Relaxed structures: monolayer GaTe on Nb(110)

The learned potential PET-MAD placed the sheet on the contact. DFT then relaxed the sheet and the contact's outer planes.

The sheet on a slab of the contact (Ga16Nb60Te16), relaxed in r2SCAN+rVV10:
92
Lattice="-2.0319 10.5582 0 -10.1596 -3.5194 0 0 0 28.7797" pbc="T T F"
Nb -9.347 -2.112 7.084
Nb -6.502 -1.877 7.084
Nb -10.566 0.469 7.084
Nb -7.721 0.704 7.084
Nb -4.877 0.938 7.084
Nb -2.032 1.173 7.084
Nb -8.941 3.285 7.084
Nb -6.096 3.519 7.084
Nb -3.251 3.754 7.084
Nb -10.16 5.866 7.084
Nb -7.315 6.1 7.084
Nb -4.47 6.335 7.084
Nb -1.625 6.569 7.084
Nb -5.689 8.916 7.084
Nb -2.845 9.15 7.084
Nb -8.534 -0.704 9.319
Nb -5.689 -0.469 9.319
Nb -2.845 -0.235 9.319
Nb 0 0 9.319
Nb -9.753 1.877 9.319
Nb -6.909 2.112 9.319
Nb -4.064 2.346 9.319
Nb -1.219 2.581 9.319
Nb -10.972 4.458 9.319
Nb -8.128 4.692 9.319
Nb -5.283 4.927 9.319
Nb -2.438 5.162 9.319
Nb -9.347 7.273 9.319
Nb -6.502 7.508 9.319
Nb -3.658 7.743 9.319
Nb -9.347 -2.112 11.656
Nb -6.502 -1.877 11.656
Nb -10.566 0.469 11.656
Nb -7.721 0.704 11.656
Nb -4.877 0.938 11.656
Nb -2.032 1.173 11.656
Nb -8.941 3.285 11.656
Nb -6.096 3.519 11.656
Nb -3.251 3.754 11.656
Nb -10.16 5.866 11.656
Nb -7.315 6.1 11.656
Nb -4.47 6.335 11.656
Nb -1.625 6.569 11.656
Nb -5.689 8.916 11.656
Nb -2.845 9.15 11.656
Nb -2.835 -0.235 13.817
Nb -8.123 4.685 13.822
Nb -8.543 -0.698 13.924
Nb -9.741 1.899 13.892
Nb -6.884 2.129 13.938
Nb -1.232 2.561 13.894
Nb -2.449 5.168 13.931
Nb -2.034 10.529 13.936
Nb -4.079 2.359 13.971
Nb -10.991 4.465 13.975
Nb -5.269 4.947 14.02
Nb -6.528 7.524 14.008
Nb -3.668 7.72 14.019
Nb -5.725 -0.47 14.056
Nb -9.364 7.304 14.055
Te -7.595 5.922 16.303
Te -5.667 9.26 16.302
Te -5.561 2.279 16.518
Te -11.654 5.812 16.521
Te -3.537 5.811 16.484
Te -7.64 -1.206 16.573
Te -9.645 2.32 16.66
Te -1.536 2.287 16.666
Ga -5.535 -0.063 17.898
Ga -1.605 -0.135 17.877
Ga -7.579 3.586 17.872
Ga -9.611 6.96 17.899
Ga -5.575 6.985 17.88
Ga -9.678 -0.029 17.999
Ga -3.559 3.509 17.979
Ga -1.552 6.982 17.977
Ga -9.577 -0.081 20.442
Ga -5.536 -0.094 20.374
Ga -1.458 -0.08 20.359
Ga -7.55 3.448 20.356
Ga -3.512 3.447 20.447
Ga -9.58 6.983 20.374
Ga -5.513 6.96 20.384
Ga -1.471 6.983 20.446
Te -7.557 5.791 21.634
Te -5.526 9.311 21.637
Te -7.545 -1.255 21.689
Te -5.55 2.249 21.659
Te -9.576 2.285 21.663
Te -1.466 2.256 21.666
Te -11.614 5.823 21.663
Te -3.502 5.797 21.699

The sheet on a slab of the contact (Ga16Nb75Te16), relaxed in r2SCAN+rVV10:
107
Lattice="-2.0319 10.5582 0 -10.1596 -3.5194 0 0 0 31.1299" pbc="T T F"
Nb -8.534 -0.704 7.094
Nb -5.689 -0.469 7.094
Nb -2.845 -0.235 7.094
Nb 0 0 7.094
Nb -9.753 1.877 7.094
Nb -6.909 2.112 7.094
Nb -4.064 2.346 7.094
Nb -1.219 2.581 7.094
Nb -10.972 4.458 7.094
Nb -8.128 4.692 7.094
Nb -5.283 4.927 7.094
Nb -2.438 5.162 7.094
Nb -9.347 7.273 7.094
Nb -6.502 7.508 7.094
Nb -3.658 7.743 7.094
Nb -9.347 -2.112 9.333
Nb -6.502 -1.877 9.333
Nb -10.566 0.469 9.333
Nb -7.721 0.704 9.333
Nb -4.877 0.938 9.333
Nb -2.032 1.173 9.333
Nb -8.941 3.285 9.333
Nb -6.096 3.519 9.333
Nb -3.251 3.754 9.333
Nb -10.16 5.866 9.333
Nb -7.315 6.1 9.333
Nb -4.47 6.335 9.333
Nb -1.625 6.569 9.333
Nb -5.689 8.916 9.333
Nb -2.845 9.15 9.333
Nb -8.534 -0.704 11.676
Nb -5.689 -0.469 11.676
Nb -2.845 -0.235 11.676
Nb 0 0 11.676
Nb -9.753 1.877 11.676
Nb -6.909 2.112 11.676
Nb -4.064 2.346 11.676
Nb -1.219 2.581 11.676
Nb -10.972 4.458 11.676
Nb -8.128 4.692 11.676
Nb -5.283 4.927 11.676
Nb -2.438 5.162 11.676
Nb -9.347 7.273 11.676
Nb -6.502 7.508 11.676
Nb -3.658 7.743 11.676
Nb -9.347 -2.112 13.988
Nb -6.502 -1.877 13.988
Nb -10.566 0.469 13.988
Nb -7.721 0.704 13.988
Nb -4.877 0.938 13.988
Nb -2.032 1.173 13.988
Nb -8.941 3.285 13.988
Nb -6.096 3.519 13.988
Nb -3.251 3.754 13.988
Nb -10.16 5.866 13.988
Nb -7.315 6.1 13.988
Nb -4.47 6.335 13.988
Nb -1.625 6.569 13.988
Nb -5.689 8.916 13.988
Nb -2.845 9.15 13.988
Nb -4.053 2.344 16.172
Nb -10.96 4.472 16.228
Nb -2.444 5.145 16.23
Nb -9.34 7.267 16.175
Nb -5.717 -0.452 16.346
Nb -0.023 -0.003 16.314
Nb -9.759 1.881 16.273
Nb -1.216 2.554 16.268
Nb -8.103 4.704 16.269
Nb -5.292 4.95 16.311
Nb -3.668 7.748 16.278
Nb -8.55 -0.676 16.394
Nb -2.85 -0.26 16.352
Nb -6.941 2.112 16.395
Nb -6.483 7.526 16.352
Te -6.811 -2.048 18.656
Te -4.876 1.303 18.655
Te -0.701 1.367 18.848
Te -6.805 4.868 18.846
Te -4.769 8.397 18.826
Te -8.879 1.384 18.922
Te -10.878 4.908 18.984
Te -2.771 4.873 18.989
Ga -8.828 -1.009 20.245
Ga -4.784 -0.982 20.205
Ga -6.779 2.535 20.245
Ga -2.834 2.462 20.219
Ga -8.821 6.164 20.216
Ga -10.922 2.564 20.339
Ga -4.79 6.083 20.309
Ga -2.774 9.572 20.309
Ga -8.789 -0.983 22.72
Ga -4.728 -1.007 22.71
Ga -6.78 2.495 22.72
Ga -2.698 2.513 22.703
Ga -8.794 6.033 22.701
Ga -10.818 2.509 22.784
Ga -4.756 6.029 22.78
Ga -2.707 9.578 22.779
Te -6.761 -2.177 23.972
Te -8.788 1.335 24.038
Te -4.733 1.337 23.974
Te -0.664 1.374 24.007
Te -6.792 4.838 24.004
Te -2.711 4.848 24.01
Te -10.822 4.875 24.009
Te -4.746 8.388 24.018
